Relaxed surfaces of ReZrSi (P4/nmm)

Miller indices refer to the conventional cell with roughly a = 3.8 Å, c = 6.8 Å. A slab's termination, or an adsorbate's site, needn't be the most stable one. Unless it was free, the lattice is the bulk crystal's, which may come from another functional.

A (001) slab (4 Re, 4 Si and 4 Zr atoms), relaxed in r2SCAN with the first 4 atoms held:
12
Lattice="3.8319 0 0 0 3.8319 0 0 0 26.6328" pbc="T T F"
Si 0.958 0.958 11.551
Zr 2.874 2.874 12.232
Zr 0.958 0.958 14.401
Si 2.874 2.874 15.082
Zr 0.958 0.958 7.687
Si 2.874 2.874 8.129
Re 2.874 0.958 9.86
Re 0.958 2.874 9.86
Re 2.874 0.958 16.773
Re 0.958 2.874 16.773
Si 0.958 0.958 18.504
Zr 2.874 2.874 18.946

A (111) slab (10 Re, 10 Si and 10 Zr atoms), relaxed in r2SCAN with the first 8 atoms held:
30
Lattice="5.4192 0 0 2.7096 7.4141 0 0 0 26.3792" pbc="T T F"
Si 5.419 2.38 11.313
Si 2.71 5.516 12.544
Zr 5.419 6.15 12.793
Re 1.355 3.453 13.19
Re 4.064 3.453 13.19
Zr 5.419 0.756 13.586
Si 2.71 1.39 13.835
Si 5.419 4.526 15.066
Si 2.71 7.378 7.523
Zr 2.71 0.543 7.925
Re 4.116 5.4 8.275
Re 6.722 5.4 8.275
Si 2.71 3.245 8.435
Zr 5.419 2.574 8.606
Si 5.419 6.504 10.154
Zr 2.71 7.186 10.322
Re 3.964 4.407 10.561
Re 6.874 4.407 10.561
Zr 2.71 1.738 11.007
Zr 2.71 5.168 15.372
Re 1.455 2.499 15.819
Re 3.964 2.499 15.819
Zr 5.419 7.134 16.057
Si 5.419 0.403 16.225
Zr 5.419 4.332 17.773
Si 2.71 3.661 17.944
Re 1.303 1.506 18.104
Re 4.116 1.506 18.104
Zr 2.71 6.363 18.454
Si 5.419 6.942 18.856
